Relaxed structures from a DFT study of interstitial W in SiGe (F-43m)

They can include metastable forms and reference structures, such as a clean host or a free molecule. Learned potentials proposed many of the starting structures, and made any amorphous part.

A periodic cell (Ge128Si128W), relaxed in DD-r2SCAN (7.7% exact exchange):
257
Lattice="-11.077 11.077 11.077 11.077 -11.077 11.077 11.077 11.077 -11.077" pbc="T T T"
Si 9.69 9.694 -9.691
Si 9.689 6.922 -6.924
Ge 13.842 5.54 -5.535
Ge 11.075 8.306 -5.54
Ge 8.301 11.076 -5.541
Si 4.154 4.151 -4.153
Si 9.69 4.155 -4.152
Si 6.92 6.919 -4.156
Si 12.458 6.925 -4.151
Si 9.682 9.687 -4.159
Si 6.91 12.449 -4.154
Si 15.228 4.157 -4.15
Ge 2.77 2.768 -2.767
Ge 8.307 2.769 -2.768
Ge 13.844 2.771 -2.767
Ge 5.537 5.536 -2.77
Ge 11.074 5.541 -2.767
Ge 8.301 8.305 -2.77
Ge 5.529 11.068 -2.778
Si 4.155 1.384 -1.383
Si 9.692 1.385 -1.384
Si 15.232 1.386 -1.385
Si 6.923 4.154 -1.384
Si 12.46 4.155 -1.383
Si 4.151 6.919 -1.387
Si 9.69 6.926 -1.382
Si 6.91 9.692 -1.397
Si 4.153 12.449 -1.397
Si 1.387 15.229 -1.382
Ge 2.767 0.002 0.002
Ge 8.307 0.001 0
Ge 13.847 0.002 -0.001
Ge 19.384 0.001 0
Ge -0.001 2.769 0
Ge 5.539 2.769 0
Ge 11.076 2.769 0
Ge 16.616 2.769 0
Ge 2.767 5.537 -0.001
Ge 8.307 5.538 0
Ge 13.847 5.537 0.002
Ge 5.537 8.305 -0.006
Ge 11.078 8.305 0.007
Ge 8.307 11.022 0
Ge 2.766 11.076 -0.006
Ge -0.001 13.846 0
Ge 5.483 13.846 0
Ge 2.766 16.617 0.007
Ge -0.002 19.386 0.002
Si 4.151 -1.381 1.387
Si 15.231 -1.384 1.382
Si 1.383 1.386 1.386
Si 6.923 1.385 1.385
Si 12.46 1.384 1.383
Si 18 1.385 1.385
Si -1.385 4.154 1.385
Si 4.155 4.155 1.383
Si 9.692 4.154 1.385
Si 15.232 4.152 1.386
Si 1.383 6.922 1.382
Si 6.925 6.926 1.383
Si 12.464 6.919 1.387
Si -1.384 9.694 1.383
Si 4.148 9.687 1.375
Si 9.705 9.692 1.398
Si 6.896 12.435 1.412
Si 1.387 12.464 1.383
Si -1.385 15.231 1.385
Si 4.153 15.244 1.398
Si 1.38 18.003 1.387
Ge 2.765 -2.766 2.771
Ge 8.301 -2.766 2.771
Ge 13.847 -2.768 2.768
Ge -0.003 0.002 2.772
Ge 5.537 0.003 2.77
Ge 11.074 -0.002 2.767
Ge 16.614 -0.001 2.767
Ge -2.77 2.769 2.769
Ge 2.77 2.771 2.768
Ge 8.307 2.769 2.769
Ge 13.844 2.768 2.768
Ge 0 5.539 2.767
Ge 5.54 5.541 2.767
Ge 11.077 5.536 2.77
Ge -2.768 8.309 2.768
Ge 2.767 8.307 2.768
Ge 8.314 8.305 2.771
Ge 0.002 11.079 2.767
Ge 5.52 11.059 2.787
Ge -2.77 13.846 2.769
Ge 2.766 13.853 2.771
Ge -0.003 16.616 2.77
Si 4.147 -4.147 4.161
Si 9.682 -4.148 4.16
Si 1.381 -1.382 4.156
Si 6.92 -1.381 4.157
Si 12.458 -1.386 4.152
Si 17.997 -1.387 4.15
Si -1.387 1.387 4.157
Si 4.154 1.387 4.153
Si 9.69 1.384 4.153
Si 15.228 1.382 4.15
Si -4.152 4.152 4.157
Si 1.386 4.156 4.15
Si 6.924 4.155 4.153
Si 12.46 4.151 4.153
Si -1.383 6.926 4.15
Si 4.156 6.925 4.152
Si 9.694 6.919 4.157
Si -4.152 9.693 4.153
Si 1.386 9.695 4.152
Si 6.933 9.687 4.16
Si -1.384 12.463 4.153
Si 4.148 12.472 4.16
Si 1.38 15.234 4.157
Ge 8.301 -5.537 5.542
Ge 13.847 -5.54 5.54
Ge 5.537 -2.766 5.542
Ge 11.075 -2.768 5.54
Ge 16.614 -2.773 5.535
Ge 2.77 0.002 5.537
Ge 8.306 0.002 5.54
Ge 13.842 -0.001 5.535
Ge 0 2.776 5.536
Ge 5.54 2.771 5.537
Ge 11.075 2.768 5.537
Ge 16.614 2.763 5.536
Ge -2.763 5.54 5.536
Ge 2.772 5.54 5.535
Ge 8.309 5.537 5.54
Ge 13.844 5.537 5.537
Ge -5.537 8.309 5.538
Ge 0.001 8.311 5.535
Ge 5.54 8.307 5.54
Ge 11.078 8.304 5.542
Ge -2.768 11.079 5.537
Ge 2.767 11.079 5.54
Ge 8.314 11.076 5.542
Ge -5.537 13.845 5.54
Ge -0.002 13.848 5.54
Ge 5.537 13.853 5.542
Ge -2.771 16.614 5.537
Si 6.92 -4.151 6.927
Si 12.458 -4.156 6.922
Si 4.152 -1.382 6.926
Si 9.689 -1.384 6.924
Si 15.224 -1.391 6.917
Si 1.39 1.395 6.918
Si 6.922 1.386 6.925
Si 12.457 1.382 6.921
Si 15.225 4.144 6.918
Si -1.372 4.167 6.923
Si 4.157 4.156 6.921
Si 9.693 4.152 6.925
Si -4.144 6.929 6.918
Si 1.39 6.93 6.917
Si 6.925 6.922 6.924
Si 12.463 6.921 6.926
Si -6.921 9.691 6.926
Si -1.383 9.696 6.921
Si 4.156 9.695 6.922
Si 9.694 9.69 6.927
Si -4.153 12.461 6.925
Si 1.383 12.464 6.924
Si 6.925 12.464 6.921
Ge 8.307 -8.308 8.308
Ge 5.537 -5.538 8.311
Ge 11.074 -5.541 8.306
Ge 2.77 -2.771 8.31
Ge 8.306 -2.768 8.31
Ge 13.842 -2.773 8.307
Ge 0.017 -0.018 8.29
Ge 5.536 0.002 8.31
Ge 11.074 -0.001 8.307
Ge -2.77 2.769 8.253
Ge 2.772 2.776 8.307
Ge 8.307 2.769 8.309
Ge 13.843 2.763 8.307
Ge 0.008 5.547 8.299
Ge 5.541 5.539 8.307
Ge 11.079 5.536 8.31
Ge -5.557 5.556 8.29
Ge -8.31 8.309 8.31
Ge -2.763 8.311 8.307
Ge 2.772 8.311 8.307
Ge 8.309 8.306 8.31
Ge -5.537 11.075 8.31
Ge 0 11.08 8.307
Ge 5.54 11.079 8.306
Si 9.692 -9.692 9.693
Si 6.923 -6.923 9.693
Si 12.46 -6.925 9.692
Si 4.154 -4.155 9.695
Si 9.69 -4.155 9.692
Si 1.39 -1.39 9.703
Si 6.922 -1.383 9.694
Si 12.457 -1.387 9.69
Si -1.358 1.358 9.666
Si 4.151 1.387 9.695
Si 9.692 1.385 9.693
Si -4.181 4.181 9.666
Si 1.384 4.167 9.68
Si 6.923 4.154 9.693
Si -6.929 6.929 9.703
Si -1.372 6.924 9.68
Si 4.157 6.926 9.69
Si 9.693 6.922 9.694
Si -9.694 9.693 9.695
Si -4.152 9.69 9.695
Si 1.386 9.696 9.69
Si 6.924 9.694 9.692
Ge 8.307 -5.539 11.077
Ge 5.54 -2.771 11.079
Ge 11.075 -2.771 11.076
Ge 2.772 -0.001 11.084
Ge 8.307 0.001 11.077
W -2.77 2.769 11.077
Ge 0.055 2.769 11.077
Ge 5.538 2.769 11.077
Ge 2.772 5.54 11.071
Ge 8.307 5.538 11.077
Ge -2.77 5.594 11.077
Ge -5.54 8.311 11.084
Ge 0.001 8.311 11.071
Ge 5.54 8.309 11.076
Si 6.924 -4.155 12.463
Si 4.157 -1.387 12.465
Si 1.385 1.372 12.475
Si 6.923 1.385 12.462
Si -1.358 4.181 12.489
Si 4.151 4.152 12.46
Si -4.167 6.924 12.475
Si 1.39 6.929 12.452
Si 6.922 6.922 12.46
Si -1.387 9.69 12.46
Ge 5.54 -5.541 13.849
Ge 2.772 -2.773 13.848
Ge 5.541 -0.001 13.847
Ge 2.772 2.763 13.848
Ge 5.536 5.536 13.844
Ge 8.306 8.306 13.845
Ge 0.008 -0.009 13.855
Ge -2.77 2.769 13.902
Ge -5.548 5.547 13.855
Ge 0.017 5.556 13.864
Si 4.156 -4.156 15.233
Si 1.391 -1.391 15.238
Si -1.372 1.372 15.232
Si 4.157 1.382 15.234
Si 1.39 4.144 15.237
Si -4.167 4.167 15.232
Si 6.922 4.152 15.23
Si 4.152 6.921 15.229
Ge 2.772 -0.001 16.619
Ge 0.001 2.763 16.619
Si 1.386 1.382 18.004
Si -1.387 4.152 17.998
Ge 0 -0.001 19.388

A periodic cell (Ge128Si128W, charge +1, net moment 1 μB), relaxed in r2SCAN:
257
Lattice="-11.0935 11.0935 11.0935 11.0935 -11.0935 11.0935 11.0935 11.0935 -11.0935" pbc="T T T"
Si 9.706 9.707 -9.706
Si 9.702 6.932 -6.934
Ge 11.093 8.317 -5.55
Ge 8.316 11.09 -5.557
Ge 8.318 5.547 -5.546
Ge 13.864 5.549 -5.544
Si 4.16 4.157 -4.158
Si 9.705 4.162 -4.16
Si 15.251 4.165 -4.157
Si 6.927 6.93 -4.16
Si 12.477 6.935 -4.157
Si 9.691 9.695 -4.17
Si 6.914 12.462 -4.175
Ge 2.772 2.772 -2.773
Ge 8.32 2.774 -2.773
Ge 13.866 2.775 -2.772
Ge 5.545 5.543 -2.773
Ge 11.092 5.547 -2.772
Ge 8.316 8.315 -2.772
Ge 5.537 11.085 -2.787
Ge 11.104 11.056 -2.785
Ge 5.508 16.652 -2.785
Si 4.159 1.386 -1.386
Si 9.704 1.389 -1.384
Si 15.255 1.39 -1.387
Si 1.386 4.159 -1.388
Si 6.933 4.159 -1.387
Si 12.479 4.162 -1.385
Si 4.158 6.931 -1.391
Si 9.704 6.932 -1.384
Si 6.921 9.711 -1.401
Si 4.164 12.469 -1.401
Si 1.385 15.252 -1.385
Ge 2.77 0.003 0
Ge 8.317 0.003 0.003
Ge 13.869 0.004 0
Ge 19.414 0.001 0.001
Ge -0.001 2.775 0
Ge 5.547 2.773 -0.001
Ge 11.093 2.774 -0.001
Ge 16.64 2.775 0.001
Ge 2.772 5.546 -0.001
Ge 8.32 5.544 0
Ge 13.865 5.547 0.002
Ge 5.548 8.316 -0.004
Ge 11.092 8.315 0.004
Ge 2.768 11.096 -0.004
Ge 8.292 11.062 0.027
Ge 5.515 13.84 0.028
W 8.316 13.864 0.003
Ge 2.767 16.64 0.004
Ge -0.001 19.413 0.002
Si 4.154 -1.379 1.391
Si 9.705 -1.384 1.385
Si 1.385 1.389 1.387
Si 6.93 1.388 1.39
Si 12.478 1.387 1.385
Si 18.023 1.384 1.386
Si 4.162 4.161 1.384
Si 9.707 4.159 1.386
Si 15.253 4.16 1.387
Si 1.38 6.928 1.383
Si 6.936 6.933 1.384
Si 12.48 6.93 1.393
Si 4.14 9.688 1.371
Si 9.721 9.712 1.399
Si 1.385 12.484 1.384
Si 4.164 15.268 1.399
Si 1.382 18.027 1.393
Si 6.865 12.412 1.456
Ge 2.769 -2.769 2.774
Ge 8.316 -2.763 2.778
Ge -0.002 0.002 2.773
Ge 5.542 0.004 2.778
Ge 11.092 0.001 2.772
Ge 16.635 -0.004 2.77
Ge 2.775 2.774 2.77
Ge 8.321 2.773 2.773
Ge 13.864 2.773 2.771
Ge 19.41 2.771 2.771
Ge -0.004 5.543 2.772
Ge 5.549 5.546 2.771
Ge 11.092 5.543 2.775
Ge 2.762 8.31 2.776
Ge 8.324 8.316 2.771
Ge 5.483 11.031 2.836
Ge -0.001 11.097 2.771
Ge 8.292 13.84 2.805
Ge -2.775 13.868 2.773
Ge 2.768 13.872 2.771
Ge -0.005 16.64 2.775
Si 4.151 -4.15 4.168
Si 9.691 -4.149 4.172
Si 1.382 -1.383 4.162
Si 6.929 -1.379 4.165
Si 12.476 -1.388 4.157
Si 18.022 -1.391 4.153
Si -1.389 1.389 4.158
Si 4.156 1.391 4.164
Si 9.706 1.386 4.16
Si 15.248 1.383 4.153
Si -4.159 4.159 4.158
Si 1.391 4.162 4.153
Si 6.936 4.161 4.158
Si 12.478 4.157 4.16
Si -1.385 6.939 4.153
Si 4.164 6.933 4.156
Si 9.71 6.931 4.162
Si -4.157 9.703 4.164
Si 1.385 9.711 4.156
Si 6.949 9.688 4.179
Si -1.387 12.484 4.158
Si 4.14 12.497 4.179
Si -4.161 15.254 4.16
Si 1.383 15.258 4.162
Ge 16.639 -2.777 5.543
Ge 8.319 0.003 5.549
Ge 13.862 0 5.543
Ge 0.004 2.776 5.539
Ge 5.55 2.774 5.544
Ge 11.093 2.772 5.548
Ge 16.636 2.77 5.537
Ge 2.778 5.546 5.542
Ge 8.32 5.546 5.547
Ge 13.862 5.547 5.543
Ge -2.772 5.552 5.539
Ge -0.001 8.325 5.542
Ge 11.094 8.318 5.55
Ge -2.773 11.097 5.544
Ge -5.545 13.867 5.549
Ge -0.002 13.868 5.547
Ge 8.315 -5.547 5.553
Ge 13.87 -5.546 5.551
Ge 5.545 -2.769 5.551
Ge 11.093 -2.769 5.551
Ge 2.769 0 5.551
Ge -5.548 8.317 5.551
Ge 5.544 8.31 5.557
Ge 2.762 11.092 5.557
Ge 8.324 11.096 5.552
Ge 5.548 13.872 5.552
Si 9.704 -6.935 6.935
Si 6.927 -4.159 6.937
Si 12.477 -4.162 6.933
Si 4.158 -1.383 6.937
Si 9.702 -1.386 6.935
Si 15.245 -1.394 6.924
Si 1.384 1.395 6.936
Si 6.933 1.389 6.935
Si 12.476 1.381 6.934
Si 15.241 4.145 6.923
Si -1.361 4.187 6.915
Si 4.167 4.162 6.928
Si 9.707 4.159 6.934
Si -4.153 6.931 6.936
Si 1.399 6.947 6.92
Si 6.937 6.928 6.94
Si 12.48 6.931 6.936
Si -6.931 9.706 6.937
Si -1.385 9.714 6.928
Si 4.164 9.711 6.935
Si 9.71 9.705 6.937
Si -4.159 12.48 6.935
Si 1.38 12.484 6.94
Si 6.936 12.484 6.935
Ge -2.768 2.78 8.23
Ge 8.32 -8.319 8.324
Ge 5.545 -5.547 8.324
Ge 11.092 -5.547 8.32
Ge 2.776 -2.777 8.32
Ge 8.318 -2.774 8.321
Ge 13.864 -2.776 8.319
Ge 5.546 0.002 8.322
Ge 11.089 -0.001 8.321
Ge 2.781 2.776 8.315
Ge 8.319 2.775 8.32
Ge 13.86 2.77 8.321
Ge 5.547 5.543 8.324
Ge 11.093 5.546 8.321
Ge 0.016 5.563 8.304
Ge -2.772 8.329 8.315
Ge 2.778 8.325 8.321
Ge 8.32 8.32 8.321
Ge -5.546 11.094 8.322
Ge -0.004 11.095 8.324
Ge 5.549 11.097 8.321
Ge 11.092 11.092 8.324
Si 9.707 -9.706 9.709
Si 6.933 -6.932 9.709
Si 4.16 -4.161 9.711
Si 9.705 -4.16 9.706
Si 1.396 -1.398 9.722
Si 6.932 -1.386 9.707
Si 12.477 -1.388 9.703
Si -1.34 1.407 9.66
Si 4.162 1.389 9.709
Si 9.705 1.388 9.706
Si -4.141 4.208 9.66
Si 1.405 4.187 9.681
Si 6.934 4.158 9.71
Si -6.946 6.944 9.722
Si 4.167 6.939 9.705
Si 9.707 6.933 9.708
Si -1.361 6.953 9.681
Si -9.709 9.708 9.711
Si -4.159 9.709 9.709
Si 1.391 9.714 9.705
Si 6.936 9.709 9.707
Ge 8.32 -5.546 11.094
Ge 5.549 -2.775 11.094
Ge 11.092 -2.773 11.093
Ge 2.783 -0.003 11.097
Ge 8.319 0.001 11.092
Ge 0.09 2.78 11.088
Ge 5.549 2.771 11.096
Ge 11.089 2.774 11.093
Ge 8.319 5.547 11.093
Ge -2.768 5.638 11.087
Ge 2.781 5.552 11.092
Ge -5.551 8.331 11.097
Ge 0.004 8.329 11.092
Ge 5.55 8.323 11.093
Si 9.704 -6.936 12.479
Si 6.935 -4.161 12.481
Si 4.166 -1.391 12.484
Si 9.706 -1.384 12.477
Si 1.402 1.369 12.499
Si 6.934 1.384 12.483
Si -1.34 4.208 12.461
Si 4.162 4.159 12.479
Si 9.705 4.161 12.48
Si -4.179 6.949 12.499
Si 1.384 6.931 12.473
Si 6.933 6.933 12.479
Si 4.156 9.703 12.477
Ge 5.547 -5.548 13.867
Ge 2.777 -2.777 13.868
Ge 8.32 -2.77 13.863
Ge 0.013 -0.008 13.876
Ge 5.549 -0.004 13.872
Ge 2.783 2.77 13.871
Ge 5.546 5.546 13.866
Ge -5.556 5.561 13.876
Ge 0.011 5.559 13.905
Ge 2.769 8.317 13.868
Ge 8.319 8.318 13.864
Si -1.373 1.375 15.25
Si -4.173 4.175 15.25
Si 4.162 -4.163 15.255
Si 1.396 -1.394 15.262
Si 4.166 1.383 15.259
Si 1.396 4.145 15.266
Si 4.158 6.93 15.251
Ge 2.777 0 16.644
Ge -0.001 2.77 16.646
Si 1.386 1.381 18.031
Ge 2.769 -2.769 19.414

A periodic cell (Ge128Si128W), relaxed in r2SCAN:
257
Lattice="-11.0935 11.0935 11.0935 11.0935 -11.0935 11.0935 11.0935 11.0935 -11.0935" pbc="T T T"
Si 9.705 9.708 -9.705
Si 9.704 6.933 -6.934
Ge 13.863 5.548 -5.543
Ge 11.091 8.319 -5.548
Ge 8.313 11.092 -5.55
Si 4.16 4.157 -4.159
Si 9.705 4.161 -4.158
Si 15.251 4.163 -4.156
Si 6.93 6.929 -4.162
Si 12.477 6.935 -4.157
Si 9.696 9.701 -4.165
Si 6.92 12.467 -4.16
Ge 2.774 2.772 -2.772
Ge 8.32 2.773 -2.772
Ge 13.865 2.775 -2.771
Ge 5.545 5.544 -2.774
Ge 11.091 5.549 -2.771
Ge 8.313 8.317 -2.774
Ge 5.537 11.084 -2.782
Si 4.161 1.386 -1.385
Si 9.706 1.387 -1.386
Si 15.254 1.388 -1.387
Si 6.933 4.16 -1.386
Si 12.478 4.161 -1.385
Si 4.157 6.929 -1.389
Si 9.704 6.936 -1.384
Si 6.92 9.706 -1.4
Si 4.159 12.467 -1.4
Si 1.389 15.251 -1.384
Ge 2.771 0.002 0.002
Ge 8.32 0.001 0
Ge 13.868 0.002 -0.001
Ge 19.413 0.001 0
Ge -0.001 2.773 0
Ge 5.547 2.773 0
Ge 11.092 2.773 0
Ge 16.641 2.773 0
Ge 2.771 5.545 -0.001
Ge 8.32 5.546 0
Ge 13.868 5.545 0.002
Ge 5.545 8.317 -0.006
Ge 11.094 8.317 0.007
Ge 8.32 11.038 0
Ge 2.77 11.092 -0.006
Ge -0.001 13.867 0
Ge 5.49 13.867 0
Ge 2.77 16.641 0.007
Ge -0.002 19.415 0.002
Si 4.157 -1.382 1.39
Si 15.254 -1.386 1.384
Si 1.385 1.388 1.388
Si 6.933 1.387 1.387
Si 12.478 1.386 1.385
Si 18.027 1.387 1.387
Si -1.387 4.16 1.387
Si 4.161 4.161 1.385
Si 9.706 4.16 1.387
Si 15.254 4.159 1.388
Si 1.385 6.933 1.384
Si 6.935 6.936 1.385
Si 12.482 6.929 1.39
Si -1.386 9.708 1.385
Si 4.154 9.701 1.376
Si 9.719 9.706 1.4
Si 1.389 12.483 1.385
Si 6.906 12.453 1.414
Si -1.387 15.253 1.387
Si 4.159 15.267 1.4
Si 1.382 18.029 1.39
Ge 2.769 -2.77 2.775
Ge 8.313 -2.77 2.775
Ge 13.868 -2.772 2.772
Ge -0.003 0.002 2.776
Ge 5.545 0.003 2.774
Ge 11.091 -0.002 2.771
Ge 16.639 -0.001 2.771
Ge -2.774 2.773 2.773
Ge 2.774 2.775 2.772
Ge 8.32 2.773 2.773
Ge 13.865 2.772 2.772
Ge 0 5.548 2.771
Ge 5.549 5.549 2.771
Ge 11.094 5.544 2.774
Ge -2.772 8.322 2.772
Ge 2.772 8.319 2.772
Ge 8.326 8.317 2.775
Ge 0.002 11.096 2.771
Ge 5.528 11.076 2.791
Ge -2.774 13.867 2.773
Ge 2.77 13.873 2.775
Ge -0.003 16.641 2.774
Si 4.153 -4.153 4.167
Si 9.696 -4.154 4.166
Si 1.383 -1.384 4.162
Si 6.93 -1.382 4.163
Si 12.477 -1.388 4.158
Si 18.024 -1.389 4.156
Si -1.389 1.389 4.163
Si 4.16 1.389 4.16
Si 9.705 1.386 4.159
Si 15.251 1.384 4.156
Si -4.158 4.158 4.163
Si 1.389 4.163 4.156
Si 6.935 4.161 4.159
Si 12.479 4.158 4.16
Si -1.384 6.936 4.156
Si 4.162 6.935 4.158
Si 9.709 6.929 4.163
Si -4.158 9.708 4.16
Si 1.388 9.71 4.158
Si 6.944 9.701 4.166
Si -1.386 12.482 4.159
Si 4.154 12.491 4.166
Si 1.382 15.256 4.163
Ge 13.868 -5.549 5.548
Ge 11.091 -2.772 5.548
Ge 16.639 -2.777 5.543
Ge 2.774 0.002 5.546
Ge 8.318 0.002 5.549
Ge 13.863 -0.001 5.544
Ge 0.001 2.78 5.544
Ge 5.548 2.775 5.546
Ge 11.091 2.772 5.546
Ge 16.639 2.767 5.544
Ge -2.768 5.548 5.544
Ge 2.776 5.548 5.544
Ge 8.321 5.545 5.549
Ge 13.865 5.545 5.546
Ge -5.545 8.321 5.546
Ge 0.001 8.324 5.544
Ge 5.548 8.319 5.548
Ge -2.772 11.095 5.546
Ge 2.772 11.096 5.548
Ge -5.546 13.865 5.549
Ge -0.002 13.869 5.549
Ge -2.776 16.639 5.546
Ge 8.313 -5.546 5.55
Ge 5.545 -2.77 5.551
Ge 11.094 8.317 5.551
Ge 8.326 11.092 5.55
Ge 5.545 13.873 5.55
Si 6.93 -4.158 6.938
Si 12.477 -4.163 6.932
Si 4.158 -1.384 6.937
Si 9.704 -1.386 6.935
Si 15.246 -1.393 6.927
Si 1.392 1.397 6.928
Si 6.932 1.388 6.935
Si 12.476 1.384 6.931
Si 15.248 4.149 6.928
Si -1.374 4.173 6.933
Si 4.164 4.163 6.931
Si 9.707 4.159 6.935
Si -4.15 6.939 6.928
Si 1.393 6.94 6.927
Si 6.936 6.933 6.935
Si 12.481 6.931 6.936
Si -6.931 9.705 6.936
Si -1.384 9.711 6.931
Si 4.162 9.71 6.932
Si 9.709 9.704 6.938
Si -4.159 12.479 6.935
Si 1.385 12.483 6.935
Si 6.935 12.483 6.931
Ge 8.32 -8.32 8.321
Ge 5.545 -5.546 8.323
Ge 11.091 -5.549 8.318
Ge 2.774 -2.775 8.322
Ge 8.318 -2.772 8.322
Ge 13.863 -2.777 8.319
Ge 0.017 -0.018 8.303
Ge 5.544 0.002 8.323
Ge 11.09 -0.001 8.32
Ge -2.774 2.773 8.264
Ge 2.776 2.78 8.319
Ge 8.32 2.773 8.321
Ge 13.863 2.767 8.319
Ge 5.549 5.548 8.32
Ge 11.095 5.544 8.323
Ge -5.565 5.564 8.303
Ge 0.009 5.556 8.311
Ge -8.322 8.321 8.322
Ge -2.767 8.324 8.319
Ge 2.776 8.324 8.319
Ge 8.321 8.319 8.322
Ge -5.545 11.091 8.323
Ge 0 11.096 8.32
Ge 5.549 11.096 8.318
Si 9.706 -9.706 9.707
Si 6.933 -6.934 9.707
Si 12.478 -6.935 9.706
Si 4.16 -4.161 9.71
Si 9.705 -4.161 9.706
Si 1.392 -1.392 9.718
Si 6.932 -1.385 9.709
Si 12.476 -1.389 9.704
Si -1.36 1.36 9.68
Si 4.157 1.389 9.709
Si 9.706 1.387 9.707
Si -4.188 4.187 9.68
Si 1.387 4.173 9.694
Si 6.933 4.16 9.707
Si -6.939 6.939 9.718
Si -1.374 6.934 9.694
Si 4.164 6.936 9.704
Si 9.707 6.932 9.709
Si -9.708 9.708 9.71
Si -4.158 9.704 9.709
Si 1.389 9.711 9.704
Si 6.935 9.708 9.706
Ge 8.32 -5.548 11.094
Ge 5.548 -2.775 11.096
Ge 11.091 -2.775 11.092
Ge 2.776 -0.001 11.1
Ge 8.32 0.001 11.094
W -2.774 2.773 11.094
Ge 0.056 2.773 11.094
Ge 5.547 2.773 11.094
Ge 2.776 5.548 11.087
Ge 8.32 5.546 11.094
Ge -2.774 5.603 11.094
Ge -5.548 8.324 11.1
Ge 0.001 8.324 11.087
Ge 5.548 8.322 11.092
Si 6.935 -4.161 12.482
Si 4.164 -1.389 12.483
Si 1.387 1.374 12.494
Si 6.933 1.387 12.48
Si -1.36 4.187 12.508
Si 4.157 4.158 12.478
Si -4.174 6.934 12.494
Si 1.392 6.939 12.47
Si 6.932 6.932 12.479
Si -1.389 9.704 12.478
Ge 5.549 -5.549 13.869
Ge 2.776 -2.777 13.868
Ge 0.009 -0.009 13.876
Ge 5.549 -0.001 13.868
Ge -2.774 2.774 13.923
Ge 2.776 2.767 13.868
Ge 5.544 5.544 13.865
Ge -5.556 5.556 13.876
Ge 0.017 5.565 13.885
Ge 8.318 8.319 13.866
Si 4.162 -4.163 15.255
Si 1.393 -1.393 15.26
Si -1.374 1.374 15.254
Si 4.164 1.384 15.256
Si 1.392 4.149 15.259
Si -4.174 4.173 15.254
Si 6.932 4.159 15.252
Si 4.158 6.931 15.251
Ge 2.776 -0.001 16.644
Ge 0.001 2.767 16.644
Si 1.389 1.384 18.031
Si -1.389 4.158 18.025
Ge 0 -0.001 19.417
